Relaxed crystal structures

ZnBe2Te3 (Cc), relaxed in r2SCANh:
{"group": "Cc", "cell": {"a": 7.096, "b": 12.319, "c": 7.088, "beta": 109.19}, "sites": [["Zn", "4a", 0, 0.0858, 0], ["Be", "4a", 0.0001, 0.4168, 0.0011], ["Be", "4a", 0.0013, 0.2539, 0.5016], ["Te", "4a", 0.108, 0.4181, 0.3688], ["Te", "4a", 0.133, 0.2602, 0.8705], ["Te", "4a", 0.137, 0.0933, 0.3903]]}

Zn3Be8GeTe12 (P1), relaxed in r2SCANh:
{"group": "P1", "cell": {"a": 7.184, "b": 12.522, "c": 7.054, "alpha": 90.12, "beta": 109.43, "gamma": 89.98}, "sites": [["Ge", "1a", -0.0131, 0.086, -0.031], ["Zn", "1a", -0.0017, 0.9115, 0.4971], ["Zn", "1a", 0.5001, 0.5855, -0.0014], ["Zn", "1a", 0.4988, 0.4156, 0.5], ["Be", "1a", 0.0001, 0.4231, -0.0018], ["Be", "1a", -0.0009, 0.5836, 0.4996], ["Be", "1a", 0.4991, 0.9111, 0.0042], ["Be", "1a", 0.492, 0.0834, 0.4981], ["Be", "1a", 0.0003, 0.2584, 0.4979], ["Be", "1a", 0.0014, 0.7397, 0.001], ["Be", "1a", 0.5019, 0.753, 0.5031], ["Be", "1a", 0.5006, 0.2514, 0.0041], ["Te", "1a", 0.1081, 0.4203, 0.3661], ["Te", "1a", 0.1102, 0.582, 0.868], ["Te", "1a", 0.6074, 0.918, 0.3738], ["Te", "1a", 0.5666, 0.0813, 0.8646], ["Te", "1a", 0.1438, 0.2787, 0.8656], ["Te", "1a", 0.1334, 0.7385, 0.3704], ["Te", "1a", 0.6373, 0.7581, 0.8737], ["Te", "1a", 0.6319, 0.2407, 0.375], ["Te", "1a", 0.129, 0.0936, 0.3863], ["Te", "1a", 0.1458, 0.8891, 0.8883], ["Te", "1a", 0.637, 0.5933, 0.3917], ["Te", "1a", 0.6415, 0.4084, 0.8927]]}

Zn3Be8SiTe12 (P1), relaxed in r2SCANh:
{"group": "P1", "cell": {"a": 7.184, "b": 12.52, "c": 7.013, "alpha": 90.14, "beta": 109.53, "gamma": 90.01}, "sites": [["Si", "1a", -0.0189, 0.0856, -0.0439], ["Zn", "1a", -0.0007, 0.9127, 0.4957], ["Zn", "1a", 0.4995, 0.5855, -0.0032], ["Zn", "1a", 0.4987, 0.4158, 0.4989], ["Be", "1a", -0.0005, 0.4227, -0.0025], ["Be", "1a", -0.0014, 0.5836, 0.4992], ["Be", "1a", 0.4991, 0.9116, 0.0046], ["Be", "1a", 0.4896, 0.0833, 0.4944], ["Be", "1a", -0.0001, 0.2574, 0.4952], ["Be", "1a", 0.0014, 0.74, 0.0008], ["Be", "1a", 0.5022, 0.7531, 0.5031], ["Be", "1a", 0.5001, 0.2511, 0.0041], ["Te", "1a", 0.1083, 0.4202, 0.3668], ["Te", "1a", 0.1098, 0.5819, 0.8684], ["Te", "1a", 0.6087, 0.9182, 0.3747], ["Te", "1a", 0.5638, 0.0815, 0.8631], ["Te", "1a", 0.1431, 0.2767, 0.8672], ["Te", "1a", 0.1341, 0.7388, 0.3716], ["Te", "1a", 0.6374, 0.7585, 0.8745], ["Te", "1a", 0.6323, 0.2406, 0.3755], ["Te", "1a", 0.1242, 0.0934, 0.3694], ["Te", "1a", 0.1457, 0.8909, 0.8906], ["Te", "1a", 0.637, 0.5935, 0.3915], ["Te", "1a", 0.641, 0.4081, 0.8928]]}

Zn7Be15Ga2Te24 (P1), relaxed in r2SCANh:
{"group": "P1", "cell": {"a": 10.898, "b": 10.896, "c": 13.653, "alpha": 120.6, "beta": 120.53, "gamma": 69.36}, "sites": [["Ga", "1a", 0.9403, 0.1051, 0.8941], ["Ga", "1a", 0.543, 0.7078, 0.8747], ["Zn", "1a", 0.6682, 0.8396, 0.254], ["Zn", "1a", 0.4148, 0.5859, 0.4937], ["Zn", "1a", 0.1641, 0.3363, 0.7482], ["Zn", "1a", 0.9612, 0.8098, 0.1339], ["Zn", "1a", 0.7109, 0.5404, 0.3746], ["Zn", "1a", 0.462, 0.2809, 0.6219], ["Zn", "1a", 0.2079, 0.039, 0.878], ["Be", "1a", 0.5845, 0.4123, 0.0017], ["Be", "1a", 0.3391, 0.1656, 0.2539], ["Be", "1a", 0.0808, 0.9184, 0.499], ["Be", "1a", 0.8314, 0.6639, 0.7443], ["Be", "1a", 0.292, 0.4587, 0.1264], ["Be", "1a", 0.0355, 0.2043, 0.3687], ["Be", "1a", 0.7879, 0.9547, 0.6232], ["Be", "1a", 0.6364, 0.1318, 0.1349], ["Be", "1a", 0.3705, 0.8791, 0.3744], ["Be", "1a", 0.1154, 0.6303, 0.6234], ["Be", "1a", 0.8735, 0.378, 0.8798], ["Be", "1a", 0.2511, 0.7468, 0.0024], ["Be", "1a", 0.004, 0.5014, 0.2539], ["Be", "1a", 0.756, 0.2451, 0.5002], ["Be", "1a", 0.5004, 0.9949, 0.745], ["Te", "1a", 0.5439, 0.3799, 0.1482], ["Te", "1a", 0.2924, 0.1291, 0.3959], ["Te", "1a", 0.0438, 0.8794, 0.6452], ["Te", "1a", 0.8104, 0.6289, 0.9001], ["Te", "1a", 0.503, 0.6658, 0.0291], ["Te", "1a", 0.2539, 0.4169, 0.27], ["Te", "1a", 0.0057, 0.1699, 0.5214], ["Te", "1a", 0.7435, 0.9081, 0.762], ["Te", "1a", 0.8352, 0.3728, 0.0423], ["Te", "1a", 0.5928, 0.1096, 0.286], ["Te", "1a", 0.335, 0.8586, 0.5314], ["Te", "1a", 0.0886, 0.6098, 0.7836], ["Te", "1a", 0.2323, 0.7133, 0.1599], ["Te", "1a", 0.9829, 0.464, 0.4089], ["Te", "1a", 0.7333, 0.2143, 0.6585], ["Te", "1a", 0.4825, 0.9784, 0.912], ["Te", "1a", 0.8806, 0.0721, 0.1566], ["Te", "1a", 0.6258, 0.8136, 0.4135], ["Te", "1a", 0.3692, 0.5544, 0.6524], ["Te", "1a", 0.1308, 0.316, 0.917], ["Te", "1a", 0.2022, 0.9985, 0.0505], ["Te", "1a", 0.9397, 0.756, 0.2915], ["Te", "1a", 0.689, 0.4995, 0.5388], ["Te", "1a", 0.4396, 0.2527, 0.7912]]}

Zn3Be8InTe12 (P1), relaxed in r2SCANh:
{"group": "P1", "cell": {"a": 10.907, "b": 10.914, "c": 13.621, "alpha": 120.32, "beta": 120.22, "gamma": 69.69}, "sites": [["In", "1a", 0.9364, 0.1004, 0.9073], ["In", "1a", 0.4161, 0.5858, 0.4978], ["Zn", "1a", 0.6636, 0.8344, 0.2436], ["Zn", "1a", 0.1662, 0.3383, 0.7496], ["Zn", "1a", 0.957, 0.8066, 0.1247], ["Zn", "1a", 0.7112, 0.5407, 0.3681], ["Zn", "1a", 0.4635, 0.2825, 0.6241], ["Zn", "1a", 0.217, 0.0377, 0.8794], ["Be", "1a", 0.5453, 0.7107, 0.8776], ["Be", "1a", 0.581, 0.421, 0.0021], ["Be", "1a", 0.3483, 0.161, 0.2559], ["Be", "1a", 0.0746, 0.9216, 0.498], ["Be", "1a", 0.8322, 0.6614, 0.7481], ["Be", "1a", 0.2921, 0.4585, 0.1216], ["Be", "1a", 0.0359, 0.2047, 0.3652], ["Be", "1a", 0.7861, 0.9529, 0.6199], ["Be", "1a", 0.6352, 0.1278, 0.127], ["Be", "1a", 0.3704, 0.8795, 0.3696], ["Be", "1a", 0.117, 0.632, 0.6255], ["Be", "1a", 0.8711, 0.3876, 0.8814], ["Be", "1a", 0.2605, 0.7428, 0.0033], ["Be", "1a", -0.0001, 0.5097, 0.2557], ["Be", "1a", 0.7591, 0.2381, 0.4988], ["Be", "1a", 0.4989, 0.9956, 0.75], ["Te", "1a", 0.5434, 0.3789, 0.1456], ["Te", "1a", 0.2947, 0.1314, 0.3971], ["Te", "1a", 0.0438, 0.881, 0.6468], ["Te", "1a", 0.7947, 0.6335, 0.8969], ["Te", "1a", 0.5042, 0.6665, 0.0186], ["Te", "1a", 0.2475, 0.4098, 0.26], ["Te", "1a", 0.0079, 0.172, 0.5215], ["Te", "1a", 0.7288, 0.8927, 0.7443], ["Te", "1a", 0.8306, 0.3904, 0.0472], ["Te", "1a", 0.5985, 0.1081, 0.2853], ["Te", "1a", 0.3285, 0.8714, 0.5314], ["Te", "1a", 0.0886, 0.6117, 0.7857], ["Te", "1a", 0.2314, 0.713, 0.158], ["Te", "1a", 0.9851, 0.4663, 0.41], ["Te", "1a", 0.7343, 0.214, 0.6595], ["Te", "1a", 0.4876, 0.9638, 0.9102], ["Te", "1a", 0.8821, 0.0721, 0.1528], ["Te", "1a", 0.6248, 0.8129, 0.4084], ["Te", "1a", 0.3769, 0.562, 0.6727], ["Te", "1a", 0.1287, 0.3147, 0.9154], ["Te", "1a", 0.221, 0.993, 0.0554], ["Te", "1a", 0.939, 0.7614, 0.2909], ["Te", "1a", 0.7029, 0.4921, 0.5374], ["Te", "1a", 0.4415, 0.2524, 0.7931]]}

Zn3Be8InTe12 (P1), relaxed in HSE06:
{"group": "P1", "cell": {"a": 10.896, "b": 10.903, "c": 13.607, "alpha": 120.27, "beta": 120.16, "gamma": 69.76}, "sites": [["In", "1a", 0.9361, 0.1009, 0.9078], ["In", "1a", 0.4165, 0.5863, 0.498], ["Zn", "1a", 0.6636, 0.8345, 0.2432], ["Zn", "1a", 0.1662, 0.3385, 0.7494], ["Zn", "1a", 0.9571, 0.8071, 0.1243], ["Zn", "1a", 0.7115, 0.541, 0.3678], ["Zn", "1a", 0.4639, 0.2824, 0.6238], ["Zn", "1a", 0.2189, 0.0373, 0.8794], ["Be", "1a", 0.5456, 0.7104, 0.8772], ["Be", "1a", 0.5811, 0.421, 0.0017], ["Be", "1a", 0.3482, 0.1616, 0.2557], ["Be", "1a", 0.075, 0.9217, 0.498], ["Be", "1a", 0.8322, 0.6614, 0.7478], ["Be", "1a", 0.2923, 0.4588, 0.1216], ["Be", "1a", 0.0364, 0.2053, 0.3652], ["Be", "1a", 0.7865, 0.9536, 0.6202], ["Be", "1a", 0.6351, 0.1286, 0.127], ["Be", "1a", 0.3703, 0.8799, 0.3696], ["Be", "1a", 0.117, 0.6327, 0.6254], ["Be", "1a", 0.871, 0.3874, 0.8812], ["Be", "1a", 0.2608, 0.7428, 0.003], ["Be", "1a", 0.0012, 0.5095, 0.256], ["Be", "1a", 0.7594, 0.2382, 0.4986], ["Be", "1a", 0.4995, 0.9952, 0.7497], ["Te", "1a", 0.5427, 0.3785, 0.1444], ["Te", "1a", 0.294, 0.131, 0.3958], ["Te", "1a", 0.0432, 0.8812, 0.6462], ["Te", "1a", 0.7941, 0.6327, 0.8957], ["Te", "1a", 0.5036, 0.6657, 0.0172], ["Te", "1a", 0.2479, 0.4098, 0.2598], ["Te", "1a", 0.0075, 0.1713, 0.5202], ["Te", "1a", 0.7285, 0.8919, 0.743], ["Te", "1a", 0.8305, 0.3923, 0.0476], ["Te", "1a", 0.5983, 0.1097, 0.2853], ["Te", "1a", 0.3285, 0.8723, 0.5315], ["Te", "1a", 0.0883, 0.6132, 0.7858], ["Te", "1a", 0.233, 0.7128, 0.1581], ["Te", "1a", 0.9869, 0.4662, 0.4104], ["Te", "1a", 0.7362, 0.2137, 0.6598], ["Te", "1a", 0.49, 0.9633, 0.9104], ["Te", "1a", 0.8818, 0.0741, 0.1531], ["Te", "1a", 0.6243, 0.8147, 0.4093], ["Te", "1a", 0.3763, 0.5635, 0.6733], ["Te", "1a", 0.128, 0.3157, 0.9163], ["Te", "1a", 0.2217, 0.9928, 0.0557], ["Te", "1a", 0.9406, 0.7609, 0.2917], ["Te", "1a", 0.7038, 0.4917, 0.538], ["Te", "1a", 0.4428, 0.2516, 0.7937]]}

Zn3Be8GaTe12 (P1), relaxed in r2SCANh:
{"group": "P1", "cell": {"a": 14.255, "b": 12.367, "c": 7.094, "alpha": 90, "beta": 109.32, "gamma": 90.04}, "sites": [["Ga", "1a", 0.9592, 0.0825, 0.7301], ["Ga", "1a", 0.4971, 0.0857, 0.001], ["Zn", "1a", 0.0081, 0.9159, 0.4942], ["Zn", "1a", 0.4971, 0.9133, 0.4943], ["Zn", "1a", 0.2469, 0.5856, -0.0015], ["Zn", "1a", 0.752, 0.5861, 0.0007], ["Zn", "1a", 0.2491, 0.4152, 0.4971], ["Zn", "1a", 0.7509, 0.4154, 0.5007], ["Be", "1a", 0.0007, 0.4174, -0.0008], ["Be", "1a", 0.4974, 0.4196, 0.0025], ["Be", "1a", 0.0009, 0.5829, 0.4986], ["Be", "1a", 0.4995, 0.5832, 0.5015], ["Be", "1a", 0.2512, 0.9122, 0.0023], ["Be", "1a", 0.7492, 0.9169, 0.0057], ["Be", "1a", 0.2442, 0.0837, 0.4908], ["Be", "1a", 0.7619, 0.0827, 0.5128], ["Be", "1a", 0.008, 0.2532, 0.5], ["Be", "1a", 0.4975, 0.254, 0.4948], ["Be", "1a", 0.002, 0.7449, -0.0009], ["Be", "1a", 0.4979, 0.7439, 0.0035], ["Be", "1a", 0.2505, 0.7523, 0.499], ["Be", "1a", 0.752, 0.7538, 0.5029], ["Be", "1a", 0.2519, 0.25, 0.0029], ["Be", "1a", 0.7496, 0.2469, 0.0058], ["Te", "1a", 0.0546, 0.4195, 0.3647], ["Te", "1a", 0.5544, 0.4183, 0.371], ["Te", "1a", 0.0521, 0.5814, 0.8652], ["Te", "1a", 0.5554, 0.5822, 0.8705], ["Te", "1a", 0.3036, 0.9178, 0.3689], ["Te", "1a", 0.8065, 0.9151, 0.3707], ["Te", "1a", 0.3018, 0.0819, 0.8653], ["Te", "1a", 0.794, 0.0822, 0.8788], ["Te", "1a", 0.0723, 0.2674, 0.8731], ["Te", "1a", 0.5636, 0.2611, 0.8695], ["Te", "1a", 0.0677, 0.7375, 0.3666], ["Te", "1a", 0.567, 0.7397, 0.3728], ["Te", "1a", 0.3167, 0.7577, 0.8696], ["Te", "1a", 0.8162, 0.7613, 0.8713], ["Te", "1a", 0.3163, 0.2403, 0.3701], ["Te", "1a", 0.8178, 0.2437, 0.3716], ["Te", "1a", 0.0668, 0.0946, 0.3665], ["Te", "1a", 0.5711, 0.0927, 0.3909], ["Te", "1a", 0.0738, 0.9, 0.8926], ["Te", "1a", 0.5659, 0.9061, 0.8895], ["Te", "1a", 0.3192, 0.593, 0.389], ["Te", "1a", 0.8189, 0.5936, 0.3908], ["Te", "1a", 0.3185, 0.4088, 0.8886], ["Te", "1a", 0.8178, 0.4061, 0.8907]]}

Zn3Be8GaTe12 (P1), relaxed in r2SCANh:
{"group": "P1", "cell": {"a": 7.131, "b": 10.868, "c": 15.928, "alpha": 95.19, "beta": 98.59, "gamma": 102.74}, "sites": [["Ga", "1a", 0.1052, 0.0452, 0.8954], ["Ga", "1a", 0.5144, 0.2906, 0.3967], ["Zn", "1a", 0.8537, 0.4634, 0.2251], ["Zn", "1a", 0.6054, 0.9508, 0.4757], ["Zn", "1a", 0.359, 0.459, 0.7302], ["Zn", "1a", 0.7852, 0.7974, 0.142], ["Zn", "1a", 0.2698, 0.7914, 0.6474], ["Zn", "1a", 0.0195, 0.2967, 0.9015], ["Be", "1a", 0.5203, 0.7879, 0.8962], ["Be", "1a", 0.2718, 0.3025, 0.1481], ["Be", "1a", 0.0189, 0.7897, 0.3951], ["Be", "1a", 0.7743, 0.2913, 0.6457], ["Be", "1a", 0.3487, 0.951, 0.2249], ["Be", "1a", 0.0995, 0.4567, 0.4811], ["Be", "1a", 0.8537, 0.9539, 0.7305], ["Be", "1a", 0.6051, 0.4625, 0.9802], ["Be", "1a", 0.1923, 0.6357, 0.064], ["Be", "1a", 0.9356, 0.1202, 0.3125], ["Be", "1a", 0.6964, 0.6217, 0.5636], ["Be", "1a", 0.454, 0.1243, 0.8143], ["Be", "1a", 0.6846, 0.131, 0.0672], ["Be", "1a", 0.434, 0.6302, 0.3116], ["Be", "1a", 0.1798, 0.1253, 0.564], ["Be", "1a", 0.9296, 0.621, 0.8129], ["Te", "1a", 0.5111, 0.6623, 0.0166], ["Te", "1a", 0.2592, 0.1619, 0.2651], ["Te", "1a", 0.0126, 0.6598, 0.5146], ["Te", "1a", 0.7663, 0.1622, 0.7634], ["Te", "1a", 0.5872, 0.3314, 0.0996], ["Te", "1a", 0.338, 0.8283, 0.348], ["Te", "1a", 0.0935, 0.3279, 0.599], ["Te", "1a", 0.8265, 0.8129, 0.8437], ["Te", "1a", 0.481, 0.0013, 0.9374], ["Te", "1a", 0.206, 0.5085, 0.1875], ["Te", "1a", 0.9568, 0.0004, 0.436], ["Te", "1a", 0.7052, 0.4967, 0.684], ["Te", "1a", 0.6814, 0.0106, 0.192], ["Te", "1a", 0.4305, 0.5104, 0.4402], ["Te", "1a", 0.1864, 0.0101, 0.6901], ["Te", "1a", 0.9329, 0.5147, 0.9427], ["Te", "1a", 0.1269, 0.8411, 0.0992], ["Te", "1a", 0.8681, 0.3284, 0.3573], ["Te", "1a", 0.6211, 0.8247, 0.6064], ["Te", "1a", 0.3756, 0.3289, 0.8597], ["Te", "1a", 0.014, 0.1791, 0.0402], ["Te", "1a", 0.7631, 0.6742, 0.2788], ["Te", "1a", 0.5144, 0.1666, 0.5299], ["Te", "1a", 0.2595, 0.6684, 0.7802]]}

TlZn3Be8Te12 (P1), relaxed in r2SCANh:
{"group": "P1", "cell": {"a": 9.282, "b": 7.185, "c": 9.274, "alpha": 97.84, "beta": 95.14, "gamma": 82.16}, "sites": [["Tl", "1a", 0.647, 0.0801, 0.6604], ["Zn", "1a", 0.1348, 0.5854, 0.1753], ["Zn", "1a", 0.2107, 0.3384, 0.7561], ["Zn", "1a", 0.7136, 0.8349, 0.2494], ["Be", "1a", 0.0577, 0.8343, 0.5968], ["Be", "1a", 0.2846, 0.0867, 0.3332], ["Be", "1a", 0.3804, 0.8365, 0.9261], ["Be", "1a", 0.4592, 0.5871, 0.5032], ["Be", "1a", 0.5495, 0.3358, 0.0979], ["Be", "1a", 0.7976, 0.5858, 0.8424], ["Be", "1a", 0.8827, 0.3462, 0.4227], ["Be", "1a", 0.968, 0.087, 0.0147], ["Te", "1a", 0.0091, 0.3902, 0.9452], ["Te", "1a", 0.1, 0.1423, 0.518], ["Te", "1a", 0.1938, 0.9098, 0.1076], ["Te", "1a", 0.2853, 0.6613, 0.6934], ["Te", "1a", 0.3695, 0.3844, 0.2872], ["Te", "1a", 0.4362, 0.1478, 0.8894], ["Te", "1a", 0.4904, 0.8758, 0.4118], ["Te", "1a", 0.6029, 0.6364, 0.0137], ["Te", "1a", 0.7004, 0.4569, 0.6011], ["Te", "1a", 0.7805, 0.1652, 0.1961], ["Te", "1a", 0.9013, 0.8699, 0.804], ["Te", "1a", 0.9482, 0.6514, 0.3781]]}

Zn3Be8GaTe12 (P1), relaxed in r2SCANh:
{"group": "P1", "cell": {"a": 7.136, "b": 23.83, "c": 7.077, "alpha": 90.02, "beta": 99.36, "gamma": 93.55}, "sites": [["Ga", "1a", 0.8622, 0.0013, 0.7901], ["Ga", "1a", 0.6065, 0.2288, 0.2636], ["Zn", "1a", 0.3509, 0.271, 0.7187], ["Zn", "1a", 0.8693, 0.5228, 0.4765], ["Zn", "1a", 0.3796, 0.7698, 0.2286], ["Zn", "1a", 0.1493, 0.9831, 0.5115], ["Zn", "1a", 0.124, 0.4797, 0.0193], ["Zn", "1a", 0.6358, 0.7266, 0.7768], ["Be", "1a", 0.3637, 0.1101, 0.8954], ["Be", "1a", 0.8645, 0.3576, 0.6385], ["Be", "1a", 0.376, 0.6042, 0.3971], ["Be", "1a", 0.8917, 0.8513, 0.1583], ["Be", "1a", 0.6328, 0.8887, 0.6094], ["Be", "1a", 0.1091, 0.1449, 0.3515], ["Be", "1a", 0.6192, 0.3977, 0.1022], ["Be", "1a", 0.1278, 0.6453, 0.8564], ["Be", "1a", 0.7113, 0.0406, 0.5232], ["Be", "1a", 0.1048, 0.3156, 0.1872], ["Be", "1a", 0.6192, 0.5638, 0.9378], ["Be", "1a", 0.1291, 0.8128, 0.6917], ["Be", "1a", 0.4002, 0.9352, 0.0726], ["Be", "1a", 0.8637, 0.1904, 0.8061], ["Be", "1a", 0.3754, 0.4384, 0.5618], ["Be", "1a", 0.8868, 0.6859, 0.318], ["Te", "1a", 0.4111, 0.1342, 0.2355], ["Te", "1a", 0.9187, 0.3828, 0.9831], ["Te", "1a", 0.4288, 0.6303, 0.7392], ["Te", "1a", 0.9438, 0.8813, 0.4964], ["Te", "1a", 0.6922, 0.9147, 0.9551], ["Te", "1a", 0.1596, 0.1743, 0.6902], ["Te", "1a", 0.6743, 0.4247, 0.4423], ["Te", "1a", 0.1849, 0.6713, 0.1977], ["Te", "1a", 0.66, 0.1079, 0.7773], ["Te", "1a", 0.1673, 0.3504, 0.5201], ["Te", "1a", 0.6768, 0.5981, 0.2724], ["Te", "1a", 0.1895, 0.8468, 0.0275], ["Te", "1a", 0.4757, 0.9627, 0.4112], ["Te", "1a", 0.9394, 0.221, 0.1497], ["Te", "1a", 0.4516, 0.4686, 0.9006], ["Te", "1a", 0.9622, 0.717, 0.656], ["Te", "1a", 0.9372, 0.0546, 0.3094], ["Te", "1a", 0.4157, 0.3097, 0.0761], ["Te", "1a", 0.9271, 0.5575, 0.8323], ["Te", "1a", 0.4345, 0.8024, 0.5853], ["Te", "1a", 0.2411, 0.0107, 0.8862], ["Te", "1a", 0.6932, 0.2654, 0.6214], ["Te", "1a", 0.2053, 0.5114, 0.3781], ["Te", "1a", 0.7184, 0.7589, 0.1355]]}

Zn3Be8GaTe12 (P1), no spin, relaxed in r2SCANh:
{"group": "P1", "cell": {"a": 7.131, "b": 10.868, "c": 15.928, "alpha": 95.19, "beta": 98.59, "gamma": 102.74}, "sites": [["Ga", "1a", 0.1052, 0.0452, 0.8954], ["Ga", "1a", 0.5144, 0.2906, 0.3967], ["Zn", "1a", 0.8537, 0.4634, 0.2251], ["Zn", "1a", 0.6054, 0.9508, 0.4757], ["Zn", "1a", 0.3591, 0.459, 0.7302], ["Zn", "1a", 0.7852, 0.7974, 0.142], ["Zn", "1a", 0.2698, 0.7913, 0.6474], ["Zn", "1a", 0.0195, 0.2967, 0.9015], ["Be", "1a", 0.5203, 0.7879, 0.8962], ["Be", "1a", 0.2719, 0.3026, 0.1481], ["Be", "1a", 0.0189, 0.7897, 0.3951], ["Be", "1a", 0.7743, 0.2913, 0.6457], ["Be", "1a", 0.3487, 0.951, 0.2249], ["Be", "1a", 0.0995, 0.4567, 0.4811], ["Be", "1a", 0.8537, 0.9539, 0.7304], ["Be", "1a", 0.6051, 0.4625, 0.9802], ["Be", "1a", 0.1923, 0.6357, 0.064], ["Be", "1a", 0.9357, 0.1202, 0.3125], ["Be", "1a", 0.6964, 0.6217, 0.5636], ["Be", "1a", 0.454, 0.1243, 0.8143], ["Be", "1a", 0.6846, 0.131, 0.0672], ["Be", "1a", 0.434, 0.6302, 0.3116], ["Be", "1a", 0.1798, 0.1253, 0.564], ["Be", "1a", 0.9296, 0.621, 0.8129], ["Te", "1a", 0.5111, 0.6623, 0.0166], ["Te", "1a", 0.2592, 0.1619, 0.2651], ["Te", "1a", 0.0126, 0.6598, 0.5146], ["Te", "1a", 0.7663, 0.1622, 0.7633], ["Te", "1a", 0.5872, 0.3315, 0.0996], ["Te", "1a", 0.338, 0.8283, 0.348], ["Te", "1a", 0.0936, 0.3279, 0.599], ["Te", "1a", 0.8265, 0.8129, 0.8436], ["Te", "1a", 0.4811, 0.0013, 0.9374], ["Te", "1a", 0.206, 0.5085, 0.1875], ["Te", "1a", 0.9568, 0.0004, 0.436], ["Te", "1a", 0.7052, 0.4967, 0.6839], ["Te", "1a", 0.6814, 0.0106, 0.192], ["Te", "1a", 0.4305, 0.5104, 0.4401], ["Te", "1a", 0.1865, 0.0101, 0.6901], ["Te", "1a", 0.933, 0.5146, 0.9427], ["Te", "1a", 0.1269, 0.8411, 0.0991], ["Te", "1a", 0.8682, 0.3284, 0.3573], ["Te", "1a", 0.6211, 0.8247, 0.6064], ["Te", "1a", 0.3756, 0.3289, 0.8597], ["Te", "1a", 0.014, 0.1791, 0.0403], ["Te", "1a", 0.7631, 0.6742, 0.2788], ["Te", "1a", 0.5144, 0.1666, 0.5299], ["Te", "1a", 0.2596, 0.6684, 0.7802]]}

Zn3Be8GaTe12 (P1), relaxed in r2SCANh:
{"group": "P1", "cell": {"a": 7.12, "b": 9.212, "c": 18.383, "alpha": 84.73, "beta": 82.46, "gamma": 82.36}, "sites": [["Ga", "1a", 0.0414, 0.7946, 0.9802], ["Ga", "1a", 0.7531, 0.3405, 0.5827], ["Zn", "1a", 0.5017, 0.4106, 0.2903], ["Zn", "1a", 0.0022, 0.9158, 0.5396], ["Zn", "1a", 0.4971, 0.4094, 0.796], ["Zn", "1a", 0.7596, 0.3187, 0.0862], ["Zn", "1a", 0.2527, 0.8345, 0.3298], ["Zn", "1a", 0.2465, 0.8406, 0.8368], ["Be", "1a", -0.001, 0.5747, 0.2121], ["Be", "1a", 0.5071, 0.083, 0.4556], ["Be", "1a", 0.0034, 0.5895, 0.7075], ["Be", "1a", 0.4965, 0.0881, 0.9594], ["Be", "1a", 0.7414, 0.6682, 0.9196], ["Be", "1a", 0.2401, 0.1592, 0.1664], ["Be", "1a", 0.7475, 0.67, 0.4158], ["Be", "1a", 0.2531, 0.1716, 0.6679], ["Be", "1a", 0.7598, 0.9969, 0.2476], ["Be", "1a", 0.2562, 0.5031, 0.5019], ["Be", "1a", 0.7459, 0.9994, 0.7535], ["Be", "1a", 0.2523, 0.4904, 0.0069], ["Be", "1a", 0.0004, 0.2647, 0.8718], ["Be", "1a", 0.4971, 0.7489, 0.1265], ["Be", "1a", 0.0027, 0.248, 0.3724], ["Be", "1a", 0.5001, 0.7606, 0.622], ["Te", "1a", 0.9246, 0.7639, 0.3026], ["Te", "1a", 0.4275, 0.2685, 0.5505], ["Te", "1a", 0.9201, 0.7697, 0.8003], ["Te", "1a", 0.4262, 0.2629, 0.0537], ["Te", "1a", 0.1725, 0.3598, 0.7557], ["Te", "1a", 0.6443, 0.8538, 0.01], ["Te", "1a", 0.1739, 0.3455, 0.2602], ["Te", "1a", 0.6751, 0.8537, 0.5078], ["Te", "1a", 0.2005, 0.6627, 0.1059], ["Te", "1a", 0.7014, 0.1734, 0.3467], ["Te", "1a", 0.1982, 0.6805, 0.5969], ["Te", "1a", 0.7016, 0.1763, 0.8477], ["Te", "1a", 0.9428, 0.4459, 0.9649], ["Te", "1a", 0.4506, 0.9435, 0.2135], ["Te", "1a", 0.9509, 0.4453, 0.4628], ["Te", "1a", 0.4454, 0.9474, 0.7121], ["Te", "1a", 0.9507, 0.0813, 0.1383], ["Te", "1a", 0.443, 0.6003, 0.3934], ["Te", "1a", 0.9432, 0.1043, 0.6431], ["Te", "1a", 0.4394, 0.5993, 0.894], ["Te", "1a", 0.1951, 0.0595, 0.9216], ["Te", "1a", 0.6957, 0.5331, 0.1762], ["Te", "1a", 0.1969, 0.0377, 0.426], ["Te", "1a", 0.6899, 0.5421, 0.6769]]}
